Relaxed point defects in AgMgSeI (Pca21)

Each is one defect in a periodic cell, named by the atoms that it adds and removes. Nearby atoms may have rearranged, and its site needn't be the most stable one. Unless it was free, the lattice is the bulk crystal's, which may come from another functional.

Li in place of one Mg atom (Ag12I12LiMg11Se12, charge +1), loosely relaxed in r2SCAN+rVV10:
48
Lattice="-7.5792 0 7.0953 0 -8.8909 7.0953 7.5792 8.8909 7.0953" pbc="T T T"
Se 0.756 0.839 2.564
Mg -0.714 -0.907 3.541
Se -5.117 0.423 5.912
Se -1.042 -0.697 6.053
Se 2.985 0.859 6.116
I -0.558 -5.389 6.196
I 3.217 5.425 6.203
I -0.452 3.381 6.276
Ag 0.13 -2.745 7.039
Ag 4.365 2.806 6.999
Mg -3.322 -1.147 7.077
Mg 0.642 0.898 7.093
Li 0.582 -7.452 7.348
Se -3.072 -0.967 9.582
Se 0.796 0.82 9.618
Se 4.518 7.914 9.632
Se 4.697 -0.972 9.689
I -7.082 -3.3 9.803
I 0.544 -3.346 9.812
I 4.373 3.264 9.792
I 0.611 5.528 9.764
I -3.226 -5.636 10.03
I -3.249 3.214 10.016
Ag 3.289 -2.98 10.404
Ag -0.4 -5.993 10.546
Ag -4.334 -2.993 10.517
Ag -0.423 2.884 10.482
Mg -0.74 -0.964 10.572
Mg 3.158 0.851 10.551
Ag 3.343 5.85 10.62
Mg -4.561 0.765 10.678
Se 0.255 8.264 12.991
Se -0.794 -0.836 13.113
Se 3.074 0.942 13.1
I -0.586 3.497 13.292
I -4.582 -3.16 13.389
I 3.305 5.26 13.409
Mg 0.656 1.085 13.923
Ag 0.516 -2.816 14.044
Ag 0.637 5.984 14.091
Mg -3.076 -0.893 14.234
Ag 4.499 2.715 14.316
Mg 3.691 -1.058 14.412
Ag -2.933 -5.068 14.453
Se 0.789 1 16.448
Mg -0.455 -0.875 17.561
Mg 3.01 0.859 17.607
Ag -0.435 2.922 17.628

Li in place of one Mg atom (Ag12I12LiMg11Se12, charge +3), loosely relaxed in r2SCAN+rVV10:
48
Lattice="-7.5792 0 7.0953 0 -8.8909 7.0953 7.5792 8.8909 7.0953" pbc="T T T"
Se 0.675 0.87 2.6
Mg -0.753 -0.923 3.61
Se -5.145 0.423 5.959
Se -1.024 -0.722 6.12
I -0.546 -5.374 6.155
Se 2.984 0.887 6.161
I -0.456 3.388 6.226
I 3.218 5.457 6.205
Ag 0.267 -2.759 6.967
Ag 4.345 2.876 6.987
Mg -3.322 -1.15 7.115
Mg 0.635 0.92 7.127
Li 0.49 -7.488 7.354
Se -3.171 -0.964 9.637
Se 4.665 -1.017 9.698
Se 0.753 0.857 9.653
Se 4.49 7.859 9.695
I -7.016 -3.267 9.789
I 0.542 -3.243 9.785
I 4.376 3.214 9.78
I 0.596 5.524 9.765
I -3.138 -5.705 9.963
I -3.246 3.186 9.969
Ag -4.226 -3.156 10.424
Ag 3.292 -3.047 10.434
Ag -0.285 -5.839 10.491
Ag -0.436 2.931 10.517
Mg -0.812 -0.905 10.618
Mg 3.12 0.79 10.588
Ag 3.309 5.74 10.558
Mg -4.628 0.809 10.732
Se 0.286 8.201 12.952
Se -0.777 -0.853 13.149
Se 3.104 0.939 13.127
I -4.547 -3.172 13.302
I -0.587 3.477 13.303
I 3.28 5.271 13.374
Mg 0.688 1.064 13.952
Ag 0.505 -2.856 14.064
Ag 0.622 5.933 14.085
Mg -3.067 -0.877 14.248
Ag 4.508 2.788 14.238
Ag -2.927 -5.048 14.439
Mg 3.818 -1.046 14.417
Se 0.778 1.064 16.484
Mg -0.478 -0.854 17.516
Mg 2.998 0.833 17.639
Ag -0.473 3.017 17.57

Li in place of one Mg atom (Ag12I12LiMg11Se12, charge +2, atomic moments summing to 0.7 μB), loosely relaxed in r2SCAN+rVV10:
48
Lattice="-7.5792 0 7.0953 0 -8.8909 7.0953 7.5792 8.8909 7.0953" pbc="T T T"
Se 0.74 0.861 2.581
Mg -0.732 -0.903 3.561
Se -5.117 0.419 5.92
Se -1.032 -0.704 6.071
Se 2.987 0.867 6.131
I -0.566 -5.387 6.189
I 3.215 5.433 6.196
I -0.451 3.382 6.264
Ag 0.168 -2.751 7.019
Ag 4.358 2.828 6.997
Mg -3.312 -1.153 7.089
Mg 0.645 0.904 7.109
Li 0.571 -7.454 7.347
Se -3.095 -0.978 9.599
Se 0.786 0.827 9.631
Se 4.509 7.901 9.642
Se 4.682 -0.984 9.693
I -7.065 -3.288 9.804
I 0.547 -3.332 9.796
I 4.382 3.255 9.788
I 0.612 5.529 9.765
I -3.201 -5.648 10.004
I -3.241 3.204 10.007
Ag 3.29 -3.001 10.409
Ag -0.399 -5.954 10.547
Ag -4.317 -3.036 10.509
Ag -0.42 2.899 10.485
Mg -0.752 -0.958 10.587
Mg 3.15 0.84 10.563
Ag 3.334 5.82 10.599
Mg -4.562 0.772 10.7
Se 0.284 8.234 12.974
Se -0.791 -0.847 13.122
Se 3.074 0.946 13.109
I -0.59 3.497 13.288
I -4.575 -3.17 13.364
I 3.286 5.264 13.393
Mg 0.654 1.081 13.925
Ag 0.52 -2.825 14.052
Ag 0.632 5.963 14.1
Mg -3.073 -0.889 14.239
Ag 4.488 2.739 14.295
Mg 3.719 -1.056 14.405
Ag -2.922 -5.053 14.46
Se 0.779 1.025 16.455
Mg -0.467 -0.87 17.537
Mg 3.003 0.855 17.603
Ag -0.45 2.948 17.618

Li in place of one Mg atom (Ag24I24LiMg23Se24, charge -1), relaxed in r2SCAN+rVV10:
96
Lattice="-7.5792 -8.8909 -7.0953 -7.5792 8.8909 -7.0953 15.1584 0 -7.0953" pbc="T T T"
Se 0.771 0.888 -18.825
Ag 3.296 -2.914 -17.851
Mg -0.676 -0.866 -17.802
Mg -4.477 0.914 -17.792
Mg 3.042 0.911 -17.798
Se -8.357 -0.897 -15.24
Se -0.782 -0.899 -15.244
Se -4.565 0.9 -15.245
Se 3.031 0.902 -15.239
I -4.347 -3.331 -15.002
I 3.238 -3.328 -15.002
I -0.554 3.339 -14.998
I 3.23 5.57 -14.998
Ag 4.347 -5.976 -14.332
Ag -7.11 -2.917 -14.285
Ag 0.488 -2.914 -14.302
Mg -10.713 -0.852 -14.252
Mg 0.696 0.915 -14.262
Ag -3.302 2.924 -14.304
Ag 4.281 2.94 -14.315
Ag 0.482 5.973 -14.302
Mg -3.1 -0.913 -14.235
Mg 4.49 -0.916 -14.245
Mg -6.895 0.918 -14.238
Se 0.766 -7.995 -11.694
Se -10.603 -0.889 -11.698
Se -3.031 -0.901 -11.693
Se 4.56 -0.897 -11.699
Se -6.813 0.901 -11.696
Se 0.765 0.898 -11.713
Se 8.351 0.897 -11.692
Se 4.554 7.988 -11.696
I -3.25 -5.561 -11.468
I 4.339 -5.562 -11.463
I -7.035 -3.334 -11.456
I 0.544 -3.327 -11.453
I 8.119 -3.336 -11.463
I -10.817 3.329 -11.46
I -3.249 3.334 -11.459
I 4.328 3.33 -11.459
I 0.532 5.565 -11.453
I 8.119 5.562 -11.455
Ag -0.503 -5.974 -10.75
Ag 7.119 -6.012 -10.765
Ag 3.316 -2.935 -10.758
Ag 10.883 -2.93 -10.75
Ag -0.492 2.919 -10.757
Ag 7.099 2.931 -10.757
Ag -4.281 -2.93 -10.726
Mg -8.288 -0.914 -10.689
Mg -0.701 -0.91 -10.697
Mg 6.892 -0.927 -10.696
Mg -4.491 0.917 -10.687
Mg 3.09 0.915 -10.701
Mg 10.683 0.915 -10.68
Ag -8.067 2.933 -10.745
Ag -4.284 5.984 -10.727
Ag 3.298 5.974 -10.747
Mg -0.714 7.986 -10.682
Se -0.775 -0.886 -8.161
Se 6.803 -0.89 -8.153
Se 3.011 0.898 -8.162
Se -4.618 -7.997 -8.145
Se -8.339 -0.891 -8.147
Se -4.556 0.902 -8.149
Se 10.598 0.905 -8.141
I -8.124 -5.547 -7.906
I -0.541 -5.549 -7.912
I -4.336 -3.335 -7.893
I 3.236 -3.325 -7.911
I -8.112 3.34 -7.898
I -0.549 3.331 -7.918
I 7.031 3.329 -7.902
I -4.344 5.569 -7.897
Ag -3.312 -6.031 -7.22
Ag -7.142 -2.978 -7.239
Ag 0.469 -2.909 -7.191
Mg 12.112 -0.901 -7.157
Ag -3.319 2.945 -7.207
Ag 4.27 2.919 -7.206
Ag -7.126 6.041 -7.204
Li -6.902 -7.954 -7.136
Mg -3.102 -0.922 -7.14
Mg 4.478 -0.908 -7.142
Mg -6.884 0.923 -7.14
Mg 0.69 0.917 -7.133
Mg 8.281 0.912 -7.141
Se -3.023 -0.898 -4.605
Se 4.548 -0.89 -4.609
Se 0.767 0.894 -4.61
I 0.544 -3.323 -4.366
I -3.234 3.328 -4.361
Ag -0.471 2.898 -3.584
Mg -0.707 -0.897 -3.543
Mg 3.079 0.909 -3.541
Se -0.766 -0.839 -1.052
